Relaxed structures from a DFT study of InCl3 adsorbed on Si0.5Ge0.5(100)-(2×1), with one H on each dimer atom

They can include metastable forms and reference structures, such as a clean host or a free molecule. Learned potentials proposed many of the starting structures, and made any amorphous part.

A slab (Cl3Ge28H24InSi28), relaxed in r2SCAN+rVV10 with the first 32 atoms held:
84
Lattice="11.0667 0 0 0 11.0667 0 0 0 32" pbc="T T F"
H 3.598 0.842 5.015
H 9.121 0.841 5.006
H 4.704 1.916 5.021
H 10.257 1.954 5.036
H 0.807 3.582 5.037
H 6.372 3.599 5.017
H 1.93 4.685 5.029
H 7.483 4.721 5.046
H 9.133 6.326 5.044
H 3.584 6.371 5
H 4.724 7.489 5.036
H 10.237 7.505 5.044
H 0.831 9.102 5.049
H 6.342 9.119 5.042
H 1.928 10.234 5.017
H 7.467 10.225 5.018
Ge 2.767 0 5.959
Ge 8.3 0 5.959
Si 0 2.767 5.959
Ge 5.533 2.767 5.959
Ge 2.767 5.533 5.959
Si 8.3 5.533 5.959
Si 0 8.3 5.959
Si 5.533 8.3 5.959
Si 1.383 1.383 7.343
Ge 6.917 1.383 7.343
Si 4.15 4.15 7.343
Ge 9.683 4.15 7.343
Si 1.383 6.917 7.343
Si 6.917 6.917 7.343
Ge 4.15 9.683 7.343
Ge 9.683 9.683 7.343
Si 2.726 2.808 8.676
Si 0.052 5.514 8.703
Ge 5.531 5.532 8.722
Ge 2.754 8.275 8.739
Si 8.26 8.303 8.69
Si 5.551 11.047 8.716
Ge 11.063 0.045 8.76
Ge 8.328 2.741 8.785
Ge 4.123 1.389 9.987
Ge 9.669 6.901 9.986
Si 1.374 4.133 10.136
Si 6.931 4.163 10.063
Si 1.39 9.692 10.05
Si 9.709 1.398 10.224
Ge 4.159 6.916 10.222
Ge 6.906 9.666 10.171
Si 2.774 11.043 11.338
Ge 5.538 2.776 11.382
Si 8.284 5.543 11.35
Ge 11.058 8.317 11.373
Si 0.024 2.778 11.563
Ge 2.721 5.504 11.632
Si 5.538 8.298 11.636
Ge 8.342 11.059 11.639
Si 1.421 1.265 12.774
Ge 9.631 4.243 12.848
Si 6.994 6.835 12.834
Si 4.077 9.762 12.83
Ge 6.846 1.444 12.949
Si 9.78 9.606 12.912
Ge 4.25 4.122 12.967
Ge 1.281 6.989 12.96
Ge 3.286 2.132 14.005
Si 5.023 0.419 14.109
Si 6.104 5.087 14.145
Si 10.51 6.05 14.149
Ge 8.791 7.784 14.119
Ge 2.267 8.886 14.139
Si 0.506 10.592 14.074
Ge 7.799 3.325 14.181
H 5.299 0.036 15.52
H 2.705 2.361 15.49
H 5.782 5.543 15.521
H 10.808 5.642 15.549
H 8.353 8.158 15.541
H 0.17 11.044 15.455
H 8.243 2.98 15.606
H 2.674 8.585 15.585
Cl 2.771 5.62 16.189
In 3.212 3.49 17.058
Cl 5.465 2.893 17.201
Cl 1.677 2.6 18.546

A slab (Cl3Ge28H24InSi28), relaxed in r2SCAN+rVV10 with the first 32 atoms held:
84
Lattice="11.0667 0 0 0 11.0667 0 0 0 32" pbc="T T F"
H 3.598 0.842 5.015
H 9.121 0.841 5.006
H 4.704 1.916 5.021
H 10.257 1.954 5.036
H 0.807 3.582 5.037
H 6.372 3.599 5.017
H 1.93 4.685 5.029
H 7.483 4.721 5.046
H 9.133 6.326 5.044
H 3.584 6.371 5
H 4.724 7.489 5.036
H 10.237 7.505 5.044
H 0.831 9.102 5.049
H 6.342 9.119 5.042
H 1.928 10.234 5.017
H 7.467 10.225 5.018
Ge 2.767 0 5.959
Ge 8.3 0 5.959
Si 0 2.767 5.959
Ge 5.533 2.767 5.959
Ge 2.767 5.533 5.959
Si 8.3 5.533 5.959
Si 0 8.3 5.959
Si 5.533 8.3 5.959
Si 1.383 1.383 7.343
Ge 6.917 1.383 7.343
Si 4.15 4.15 7.343
Ge 9.683 4.15 7.343
Si 1.383 6.917 7.343
Si 6.917 6.917 7.343
Ge 4.15 9.683 7.343
Ge 9.683 9.683 7.343
Si 2.745 2.798 8.671
Si 0.031 5.519 8.701
Ge 5.527 5.539 8.727
Ge 2.755 8.277 8.742
Si 8.266 8.285 8.687
Si 5.543 11.065 8.711
Ge 11.065 0.044 8.762
Ge 8.333 2.739 8.789
Ge 4.145 1.407 10.028
Ge 9.643 6.878 10.03
Si 1.374 4.13 10.082
Si 6.934 4.164 10.06
Si 1.399 9.7 10.056
Ge 6.9 9.662 10.119
Si 9.713 1.397 10.233
Ge 4.157 6.923 10.235
Ge 5.565 2.826 11.432
Si 8.231 5.515 11.419
Ge 11.052 8.321 11.364
Si 2.776 11.059 11.357
Si 0.08 2.771 11.534
Ge 2.695 5.476 11.588
Si 5.55 8.342 11.616
Ge 8.33 11.015 11.6
Si 1.466 1.288 12.813
Ge 9.714 4.259 12.829
Si 4.083 9.782 12.841
Ge 6.795 1.355 12.929
Si 6.965 6.889 12.858
Ge 1.282 6.981 12.925
Si 9.781 9.601 12.91
Ge 4.174 4.096 12.961
Ge 8.575 2.525 14.097
Ge 8.791 7.798 14.145
Ge 2.266 8.871 14.116
Si 0.516 10.588 14.06
Si 4.956 0.455 14.165
Ge 3.229 2.19 14.175
Si 5.449 5.693 14.202
Si 10.527 6.071 14.173
H 9.635 1.461 14.44
H 4.435 6.728 14.589
H 5.336 0.034 15.541
H 0.189 10.988 15.459
H 2.763 2.527 15.591
H 10.873 5.646 15.557
H 8.374 8.179 15.568
H 2.66 8.534 15.56
Cl 8.214 3.151 16.233
In 6.227 4.893 16.503
Cl 4.814 3.383 17.631
Cl 7.438 6.328 17.912
